Relaxed surfaces of TeWF2Cs6O4 (F-43m)

Miller indices refer to the conventional cell with roughly a = 12.0 Å. A slab's termination, or an adsorbate's site, needn't be the most stable one. Unless it was free, the lattice is the bulk crystal's, which may come from another functional.

A (110) slab (18 Cs, 6 F, 12 O, 3 Te and 3 W atoms), relaxed in r2SCAN+rVV10 with the first 18 atoms held:
42
Lattice="8.4597 0 0 0 11.9638 0 0 0 29.0986" pbc="T T F"
Cs 2.129 2.991 12.42
Cs 6.33 2.991 12.42
Cs 2.1 8.973 12.449
Cs 6.359 8.973 12.449
O 4.23 1.026 13.099
W 4.23 0 14.549
F 0 2.991 14.549
Cs 0 6.002 14.549
Te 4.23 5.982 14.549
F 0 8.973 14.549
O 2.779 10.938 14.549
O 5.681 10.938 14.549
Cs 0 11.943 14.549
O 4.23 1.026 16
Cs 2.1 8.973 16.65
Cs 6.359 8.973 16.65
Cs 2.129 2.991 16.679
Cs 6.33 2.991 16.679
Cs 6.782 2.646 8.567
Cs 6.831 9.333 8.583
O 8.426 6.99 8.737
F 4.525 2.804 10.186
O 7.057 4.923 10.236
O 1.503 4.996 10.232
W 0.033 5.99 10.198
F 4.544 9.007 10.247
Cs 3.833 0.017 10.291
Cs 4.253 5.912 10.468
Te 8.377 0.027 10.66
O 8.459 7.036 11.645
O 8.459 7.036 17.454
Te 8.377 0.027 18.439
Cs 4.253 5.912 18.63
Cs 3.833 0.017 18.807
F 4.525 2.804 18.913
O 7.057 4.923 18.862
O 1.503 4.996 18.866
W 0.033 5.99 18.901
F 4.544 9.007 18.851
O 8.426 6.99 20.361
Cs 6.782 2.646 20.531
Cs 6.831 9.333 20.516

A (110) slab (18 Cs, 6 F, 12 O, 3 Te and 3 W atoms), relaxed in r2SCAN+rVV10 with the first 18 atoms held:
42
Lattice="8.4597 0 0 0 11.9638 0 0 0 29.0405" pbc="T T F"
Cs 2.129 2.991 12.391
Cs 6.33 2.991 12.391
Cs 2.1 8.973 12.42
Cs 6.359 8.973 12.42
O 4.23 1.026 13.07
W 4.23 0 14.52
F 0 2.991 14.52
Cs 0 6.002 14.52
Te 4.23 5.982 14.52
F 0 8.973 14.52
O 2.779 10.938 14.52
O 5.681 10.938 14.52
Cs 0 11.943 14.52
O 4.23 1.026 15.971
Cs 2.129 2.991 16.65
Cs 6.33 2.991 16.65
Cs 2.1 8.973 16.621
Cs 6.359 8.973 16.621
Cs 1.992 2.65 8.428
Cs 6.467 2.65 8.428
O 0 6.898 8.69
F 4.23 2.672 9.962
O 1.468 4.853 10.097
O 6.992 4.853 10.097
W 0 5.898 10.118
Cs 4.23 11.642 10.335
Te 0 0.342 10.537
Cs 4.23 6.069 10.485
F 4.23 8.876 10.608
O 0 6.893 11.603
O 0 6.893 17.437
F 4.23 8.876 18.433
Te 0 0.342 18.503
Cs 4.23 6.069 18.555
Cs 4.23 11.642 18.705
O 1.468 4.853 18.944
O 6.992 4.853 18.944
W 0 5.898 18.923
F 4.23 2.672 19.078
O 0 6.898 20.35
Cs 1.992 2.65 20.613
Cs 6.467 2.65 20.613

A (111) slab (24 Cs, 8 F, 16 O, 4 Te and 4 W atoms), relaxed in r2SCAN+rVV10 with the first 24 atoms held:
56
Lattice="8.4597 0 0 0 14.6526 0 0 0 30.1946" pbc="T T F"
Cs 0 2.425 13.382
W 4.23 2.442 13.37
Cs 2.129 6.114 13.382
Cs 6.33 6.114 13.382
W 0 9.768 13.37
Cs 4.23 9.752 13.382
Cs 2.1 13.44 13.382
Cs 6.359 13.44 13.382
O 2.779 1.605 13.963
O 5.681 1.605 13.963
O 4.23 4.117 13.963
O 1.451 8.931 13.963
O 7.009 8.931 13.963
O 0 11.444 13.963
F 0 0 15.097
F 4.23 7.326 15.097
Cs 2.1 1.213 16.812
Cs 6.359 1.213 16.812
Te 0 4.884 16.824
Cs 4.23 4.901 16.812
Cs 2.129 8.539 16.812
Cs 6.33 8.539 16.812
Cs 0 12.227 16.812
Te 4.23 12.211 16.824
F 4.23 2.451 8.412
Cs 4.23 0.078 9.69
Cs 2.14 3.534 9.72
Cs 6.32 3.534 9.72
Cs 0 7.252 9.967
Cs 2.137 11.068 9.964
Cs 6.322 11.068 9.964
Te 4.23 7.575 10.237
Te 0 14.448 10.279
F 0 4.928 11.472
F 4.23 12.182 11.482
O 4.23 2.441 11.589
O 0 9.762 11.576
O 4.23 7.344 18.507
O 0 14.487 18.528
F 4.23 2.425 18.57
F 0 9.9 18.674
Cs 2.136 11.246 19.978
Cs 6.323 11.246 19.978
Cs 2.004 4.059 20.202
Cs 6.456 4.059 20.202
W 0 0.081 20.297
Cs 4.23 0.232 20.29
W 4.23 7.628 20.274
O 0 1.823 20.594
O 4.23 9.393 20.587
O 2.775 6.88 20.948
O 5.685 6.88 20.948
O 1.481 13.969 20.942
O 6.979 13.969 20.942
Cs 0 7.703 21.245
F 0 5.119 21.6

A (100) slab (12 Cs, 4 F, 8 O, 2 Te and 2 W atoms), relaxed in r2SCAN+rVV10 with the first 10 atoms held:
28
Lattice="8.4597 0 0 0 8.4597 0 0 0 28.3438" pbc="T T F"
O 1.451 0 12.207
O 7.009 0 12.207
F 4.23 0 14.172
Cs 2.129 2.1 14.172
Cs 6.33 2.1 14.172
F 0 4.23 14.172
Cs 2.129 6.359 14.172
Cs 6.33 6.359 14.172
O 4.23 2.779 16.137
O 4.23 5.681 16.137
F 4.23 0 8.434
Cs 5.848 2.121 8.627
Cs 2.612 6.338 8.627
O 8.386 1.461 10.147
O 0.074 6.999 10.147
W 0 0 11.162
Cs 4.23 0 11.329
Cs 0 4.23 11.276
Te 4.23 4.23 11.407
Te 0 0 16.998
Cs 4.23 0 17.031
Cs 0 4.23 17.122
W 4.23 4.23 17.179
O 2.778 4.173 18.198
O 5.682 4.287 18.198
Cs 1.527 2.139 19.877
Cs 6.932 6.321 19.877
F 0 4.23 20.167

A (110) slab (30 Cs, 10 F, 20 O, 5 Te and 5 W atoms), relaxed in r2SCAN+rVV10 with the first 20 atoms held:
70
Lattice="8.4597 0 0 0 11.9638 0 0 0 37.5583" pbc="T T F"
O 4.23 1.026 16
Cs 2.1 8.973 16.65
Cs 6.359 8.973 16.65
Cs 2.129 2.991 16.679
Cs 6.33 2.991 16.679
O 0 7.008 17.328
Te 0 0 18.779
Cs 4.23 0.021 18.779
F 4.23 2.991 18.779
O 1.451 4.956 18.779
O 7.009 4.956 18.779
W 0 5.982 18.779
Cs 4.23 5.961 18.779
F 4.23 8.973 18.779
O 0 7.008 20.23
Cs 2.129 2.991 20.88
Cs 6.33 2.991 20.88
Cs 2.1 8.973 20.909
Cs 6.359 8.973 20.909
O 4.23 1.026 21.558
Cs 7.076 3.055 8.814
O 7.982 6.137 8.759
Cs 7.009 9.165 8.885
Cs 3.987 0.17 10.277
F 4.733 3.082 10.362
W 0.218 6.111 10.393
O 1.991 6.072 10.419
F 4.675 9.185 10.485
Te 0.074 0.109 10.597
Cs 4.842 6.068 10.765
O 8.056 4.662 11.23
O 8.119 7.568 11.26
Cs 2.202 3.284 12.195
Cs 2.258 8.929 12.305
Cs 6.394 2.737 12.72
Cs 6.372 9.31 12.8
O 3.626 0.832 13.157
O 6.212 0.022 14.192
Cs 8.454 6.061 14.392
Cs 0.604 0.084 14.496
W 4.472 0.066 14.526
F 0.18 9.069 14.534
F 0.164 3.1 14.565
Te 4.328 5.952 14.615
O 3.881 10.362 14.731
O 3.881 10.362 22.827
Te 4.328 5.952 22.943
W 4.472 0.066 23.032
F 0.164 3.1 22.993
F 0.18 9.069 23.024
Cs 0.604 0.084 23.062
Cs 8.454 6.061 23.167
O 6.212 0.022 23.367
O 3.626 0.832 24.401
Cs 6.394 2.737 24.838
Cs 6.372 9.31 24.758
Cs 2.258 8.929 25.253
Cs 2.202 3.284 25.363
O 8.056 4.662 26.328
O 8.119 7.568 26.299
Cs 4.842 6.068 26.794
Te 0.074 0.109 26.961
O 1.991 6.072 27.139
F 4.675 9.185 27.073
F 4.733 3.082 27.196
W 0.218 6.111 27.165
Cs 3.987 0.17 27.281
Cs 7.076 3.055 28.745
Cs 7.009 9.165 28.674
O 7.982 6.137 28.799

A (111) slab (36 Cs, 12 F, 24 O, 6 Te and 6 W atoms), relaxed in r2SCAN+rVV10 with the first 30 atoms held:
84
Lattice="8.4597 0 0 0 14.6526 0 0 0 37.1019" pbc="T T F"
F 0 0 15.097
F 4.23 7.326 15.097
Cs 2.1 1.213 16.812
Cs 6.359 1.213 16.812
Te 0 4.884 16.824
Cs 4.23 4.901 16.812
Cs 2.129 8.539 16.812
Cs 6.33 8.539 16.812
Cs 0 12.227 16.812
Te 4.23 12.211 16.824
O 0 0 18.501
O 4.23 7.326 18.501
F 4.23 2.442 18.551
F 0 9.768 18.551
W 0 0 20.278
Cs 2.1 3.672 20.29
Cs 6.359 3.672 20.29
Cs 0 7.31 20.29
W 4.23 7.326 20.278
Cs 2.129 10.998 20.29
Cs 6.33 10.998 20.29
Cs 4.23 14.636 20.29
O 0 1.675 20.87
O 2.779 6.489 20.87
O 5.681 6.489 20.87
O 4.23 9.001 20.87
O 1.451 13.815 20.87
O 7.009 13.815 20.87
F 0 4.884 22.005
F 4.23 12.211 22.005
F 4.23 2.428 8.397
Cs 4.23 0.063 9.699
Cs 2.132 3.512 9.693
Cs 6.328 3.512 9.693
Cs 0 7.222 9.934
Cs 2.156 11.077 9.999
Cs 6.304 11.077 9.999
Te 4.23 7.594 10.29
Te 0 14.468 10.317
F 0 4.909 11.472
O 0 9.722 11.505
F 4.23 12.203 11.543
O 4.23 2.444 11.557
Cs 0 2.431 13.348
W 4.23 2.455 13.338
W 0 9.755 13.3
Cs 2.137 6.104 13.381
Cs 6.323 6.104 13.381
Cs 4.23 9.809 13.518
Cs 2.13 13.456 13.45
Cs 6.33 13.456 13.45
O 4.23 4.128 13.935
O 1.441 8.931 13.923
O 7.019 8.931 13.923
O 0 11.429 13.883
O 2.782 1.627 13.95
O 5.677 1.627 13.95
Te 4.23 2.514 23.485
Cs 0 2.41 23.633
Cs 4.23 9.707 23.555
Te 0 10.007 23.674
Cs 2.109 5.966 23.823
Cs 6.351 5.966 23.823
Cs 2.24 13.45 23.815
Cs 6.22 13.45 23.815
F 0 0.1 25.487
O 0 4.572 25.561
F 4.23 7.511 25.62
O 4.23 11.598 25.619
Cs 2.117 9.117 26.737
Cs 6.343 9.117 26.737
Cs 2.227 1.948 26.876
Cs 6.233 1.948 26.876
O 4.23 14.177 26.878
O 0 7.122 26.993
W 0 5.339 27.183
W 4.23 12.428 27.2
Cs 0 12.806 27.456
O 1.457 4.801 28.029
O 7.002 4.801 28.029
O 2.745 11.906 28.038
O 5.715 11.906 28.038
F 4.23 2.904 28.338
Cs 4.23 5.537 28.406

A (110) slab (30 Cs, 10 F, 20 O, 5 Te and 5 W atoms), relaxed in r2SCAN+rVV10 with the first 20 atoms held:
70
Lattice="8.4597 0 0 0 11.9638 0 0 0 37.5002" pbc="T T F"
O 4.23 1.026 15.971
Cs 2.129 2.991 16.65
Cs 6.33 2.991 16.65
Cs 2.1 8.973 16.621
Cs 6.359 8.973 16.621
O 0 7.008 17.299
Te 0 0 18.75
Cs 4.23 0.021 18.75
F 4.23 2.991 18.75
O 1.451 4.956 18.75
O 7.009 4.956 18.75
W 0 5.982 18.75
Cs 4.23 5.961 18.75
F 4.23 8.973 18.75
O 0 7.008 20.201
Cs 2.129 2.991 20.85
Cs 6.33 2.991 20.85
Cs 2.1 8.973 20.88
Cs 6.359 8.973 20.88
O 4.23 1.026 21.529
Cs 2.046 2.72 8.428
Cs 6.414 2.72 8.428
O 1.479 5.322 9.346
O 6.981 5.322 9.346
F 4.23 2.9 10.043
W 0 5.83 10.22
Cs 4.23 6.233 10.363
Cs 4.23 11.788 10.387
O 0 7.569 10.527
Te 0 0.504 10.564
F 4.23 9.035 10.703
O 0 5.017 11.798
Cs 1.931 9.043 12.32
Cs 6.528 9.043 12.32
Cs 2.161 3.15 12.512
Cs 6.298 3.15 12.512
O 4.23 1.032 13.057
W 4.23 0.004 14.511
Cs 0 6.034 14.524
Te 4.23 6.029 14.492
F 0 8.96 14.535
O 2.78 10.943 14.504
O 5.68 10.943 14.504
Cs 0 0.011 14.614
F 0 2.999 14.61
Cs 0 0.011 22.886
F 0 2.999 22.89
W 4.23 0.004 22.989
Cs 0 6.034 22.976
Te 4.23 6.029 23.008
F 0 8.96 22.965
O 2.78 10.943 22.996
O 5.68 10.943 22.996
O 4.23 1.032 24.443
Cs 2.161 3.15 24.988
Cs 6.298 3.15 24.988
Cs 1.931 9.043 25.181
Cs 6.528 9.043 25.181
O 0 5.017 25.702
F 4.23 9.035 26.797
Te 0 0.504 26.937
O 0 7.569 26.973
Cs 4.23 6.233 27.137
Cs 4.23 11.788 27.113
W 0 5.83 27.28
F 4.23 2.9 27.457
O 1.479 5.322 28.154
O 6.981 5.322 28.154
Cs 2.046 2.72 29.072
Cs 6.414 2.72 29.072

A (100) slab (18 Cs, 6 F, 12 O, 3 Te and 3 W atoms), relaxed in r2SCAN+rVV10 with the first 20 atoms held:
42
Lattice="8.4597 0 0 0 8.4597 0 0 0 34.3257" pbc="T T F"
F 4.23 0 14.172
Cs 2.129 2.1 14.172
Cs 6.33 2.1 14.172
F 0 4.23 14.172
Cs 2.129 6.359 14.172
Cs 6.33 6.359 14.172
O 4.23 2.779 16.137
O 4.23 5.681 16.137
Cs 4.23 0 17.142
Te 0 0 17.163
Cs 0 4.23 17.183
W 4.23 4.23 17.163
O 2.779 4.23 18.189
O 5.681 4.23 18.189
F 4.23 0 20.154
Cs 2.1 2.129 20.154
Cs 6.359 2.129 20.154
F 0 4.23 20.154
Cs 2.1 6.33 20.154
Cs 6.359 6.33 20.154
F 4.23 0 8.399
Cs 5.699 2.22 8.518
Cs 2.761 6.24 8.518
O 8.113 1.444 9.972
O 0.347 7.016 9.972
W 0 0 10.965
Cs 0 4.23 11.218
Cs 4.23 0 11.302
Te 4.23 4.23 11.457
O 1.396 0.299 12.024
O 7.063 8.161 12.024
O 8.144 1.409 22.252
O 0.316 7.051 22.252
Te 4.23 4.23 22.94
Cs 0 4.23 23.026
Cs 4.23 0 23.155
W 0 0 23.297
O 1.42 0.374 24.298
O 7.04 8.086 24.298
Cs 2.844 2.205 25.954
Cs 5.616 6.254 25.954
F 4.23 0 26.176
